Relaxed crystal structures

Pu3Rh9Pb2B4 (P6/mmm), relaxed in PBE:
{"group": "P6/mmm", "cell": {"a": 5.648, "c": 10.323}, "sites": [["Pu", "1a", 0, 0, 0], ["Pu", "2e", 0, 0, 0.3479], ["Pb", "2c", "1/3", "2/3", 0], ["Rh", "3g", 0.5, 0, 0.5], ["Rh", "6i", 0.5, 0, 0.2236], ["B", "4h", "1/3", "2/3", 0.3543]]}
